Relaxed surfaces of Pd6AuAl (C2/m)

Miller indices refer to the conventional cell with roughly a = 8.8 Å, b = 3.9 Å, c = 7.8 Å, beta = 116.1°. A slab's termination, or an adsorbate's site, needn't be the most stable one. Unless it was free, the lattice is the bulk crystal's, which may come from another functional.

A (31-2) slab (4 Al, 4 Au and 24 Pd atoms), relaxed in RPBE:
32
Lattice="7.4131 0 0 -1.0019 7.4306 0 0 0 21.3352" pbc="T T F"
Au 6.266 3.103 7.126
Pd 5.682 0.288 7.168
Pd 3.599 2.129 7.212
Pd 4.097 5.004 7.193
Pd -0.465 5.921 7.19
Pd 1.046 1.218 7.269
Pd 1.547 3.989 7.265
Al 2.075 6.785 7.482
Pd 4.085 0.643 9.479
Pd 6.84 1.583 9.501
Al 2.03 2.486 9.481
Pd 4.624 3.395 9.501
Pd -0.042 4.339 9.535
Au 5.222 6.197 9.495
Pd 2.546 5.247 9.558
Pd 0.475 7.119 9.565
Pd 2.517 0.949 11.77
Au 5.184 1.872 11.84
Pd 0.446 2.822 11.778
Pd 3.034 3.73 11.8
Pd 5.781 4.674 11.834
Pd 3.565 6.486 11.834
Al 0.962 5.582 11.854
Pd 6.32 7.426 11.856
Al 0.917 1.284 13.853
Pd 3.457 2.148 14.145
Pd 6.308 3.065 14.142
Pd 1.445 4.08 14.071
Pd -0.607 5.94 14.123
Pd 1.946 6.85 14.066
Pd 5.725 0.35 14.168
Au 4.139 4.966 14.209

A (31-2) slab with H added as an adsorbate (4 Al, 4 Au, 1 H and 24 Pd atoms), relaxed in RPBE with the first 16 atoms held:
33
Lattice="7.4131 0 0 -1.0019 7.4306 0 0 0 21.3352" pbc="T T F"
Pd 5.682 0.288 5.918
Au 6.266 3.103 5.876
Pd 4.097 5.004 5.943
Pd -0.465 5.921 5.94
Pd 1.046 1.218 6.019
Pd 3.599 2.129 5.962
Pd 1.547 3.989 6.015
Al 2.075 6.785 6.232
Pd 4.085 0.643 8.229
Al 2.03 2.486 8.231
Au 5.222 6.197 8.245
Pd 6.84 1.583 8.251
Pd 4.624 3.395 8.251
Pd -0.042 4.339 8.285
Pd 2.546 5.247 8.308
Pd 0.475 7.119 8.315
Pd 2.522 0.949 10.521
Pd 0.447 2.824 10.528
Au 5.188 1.87 10.597
Pd 3.033 3.729 10.561
Pd 5.775 4.668 10.585
Al 0.963 5.578 10.605
Pd 3.569 6.488 10.581
Pd 6.326 7.427 10.619
Al 0.927 1.276 12.604
Pd 1.935 6.833 12.804
Pd 5.714 0.317 12.911
Pd 3.471 2.126 12.899
Pd 6.281 3.028 12.926
Pd 1.456 4.026 12.873
Pd -0.63 5.909 12.897
Au 4.109 4.944 12.953
H -0.133 4.333 13.705

A (31-2) slab with H added as an adsorbate (4 Al, 4 Au, 1 H and 24 Pd atoms), relaxed in RPBE with the first 16 atoms held:
33
Lattice="7.4131 0 0 -1.0019 7.4306 0 0 0 21.3352" pbc="T T F"
Pd 5.682 0.288 5.918
Au 6.266 3.103 5.876
Pd 4.097 5.004 5.943
Pd -0.465 5.921 5.94
Pd 1.046 1.218 6.019
Pd 3.599 2.129 5.962
Pd 1.547 3.989 6.015
Al 2.075 6.785 6.232
Pd 4.085 0.643 8.229
Al 2.03 2.486 8.231
Au 5.222 6.197 8.245
Pd 6.84 1.583 8.251
Pd 4.624 3.395 8.251
Pd -0.042 4.339 8.285
Pd 2.546 5.247 8.308
Pd 0.475 7.119 8.315
Pd 2.524 0.957 10.531
Pd 0.457 2.825 10.527
Au 5.198 1.876 10.59
Pd 3.045 3.731 10.555
Pd 5.789 4.68 10.585
Al 0.967 5.586 10.595
Pd 3.567 6.491 10.588
Pd 6.328 7.424 10.611
Al 0.906 1.288 12.606
Pd 1.461 4.08 12.814
Pd 1.937 6.864 12.82
Pd 3.494 2.187 12.943
Pd 6.305 3.089 12.934
Pd -0.601 5.94 12.875
Pd 5.745 0.353 12.968
Au 4.143 5.004 12.954
H 5.164 1.881 13.702

A (31-2) slab with H added as an adsorbate (4 Al, 4 Au, 1 H and 24 Pd atoms), relaxed in RPBE with the first 16 atoms held:
33
Lattice="7.4131 0 0 -1.0019 7.4306 0 0 0 21.3352" pbc="T T F"
Pd 5.682 0.288 5.918
Au 6.266 3.103 5.876
Pd 4.097 5.004 5.943
Pd -0.465 5.921 5.94
Pd 1.046 1.218 6.019
Pd 3.599 2.129 5.962
Pd 1.547 3.989 6.015
Al 2.075 6.785 6.232
Pd 4.085 0.643 8.229
Al 2.03 2.486 8.231
Au 5.222 6.197 8.245
Pd 6.84 1.583 8.251
Pd 4.624 3.395 8.251
Pd -0.042 4.339 8.285
Pd 2.546 5.247 8.308
Pd 0.475 7.119 8.315
Pd 2.52 0.949 10.522
Pd 0.455 2.822 10.535
Pd 7.313 0.003 10.608
Au 5.184 1.881 10.589
Pd 3.035 3.731 10.552
Pd 5.794 4.683 10.596
Al 0.96 5.588 10.624
Pd 3.561 6.489 10.585
Al 0.924 1.269 12.608
Pd 5.7 0.357 12.909
Pd 3.452 2.172 12.886
Pd 6.318 3.05 12.895
Pd 1.458 4.099 12.87
Au 4.16 4.971 12.948
Pd -0.623 5.979 12.94
Pd 1.96 6.874 12.873
H 0.943 5.617 13.761

A (31-2) slab with OH added as an adsorbate (4 Al, 4 Au, 1 H, 1 O and 24 Pd atoms), relaxed in RPBE with the first 16 atoms held:
34
Lattice="7.4131 0 0 -1.0019 7.4306 0 0 0 21.3352" pbc="T T F"
Pd 5.682 0.288 5.918
Au 6.266 3.103 5.876
Pd 4.097 5.004 5.943
Pd -0.465 5.921 5.94
Pd 1.046 1.218 6.019
Pd 3.599 2.129 5.962
Pd 1.547 3.989 6.015
Al 2.075 6.785 6.232
Pd 4.085 0.643 8.229
Al 2.03 2.486 8.231
Au 5.222 6.197 8.245
Pd 6.84 1.583 8.251
Pd 4.624 3.395 8.251
Pd -0.042 4.339 8.285
Pd 2.546 5.247 8.308
Pd 0.475 7.119 8.315
Pd 2.507 0.957 10.516
Pd 3.023 3.721 10.518
Pd 7.324 0.011 10.644
Au 5.182 1.877 10.57
Pd 0.439 2.788 10.564
Pd 5.772 4.672 10.586
Al 0.941 5.592 10.577
Pd 3.549 6.484 10.567
Pd 1.421 4.162 12.733
Al 0.961 1.221 12.775
Pd 3.451 2.189 12.849
Pd 1.901 6.872 12.801
Pd 5.576 0.327 12.865
Pd 6.219 3.131 12.897
Pd -0.665 5.947 12.876
Au 4.092 4.982 12.953
O 0.379 1.795 14.381
H -0.002 1.191 15.039
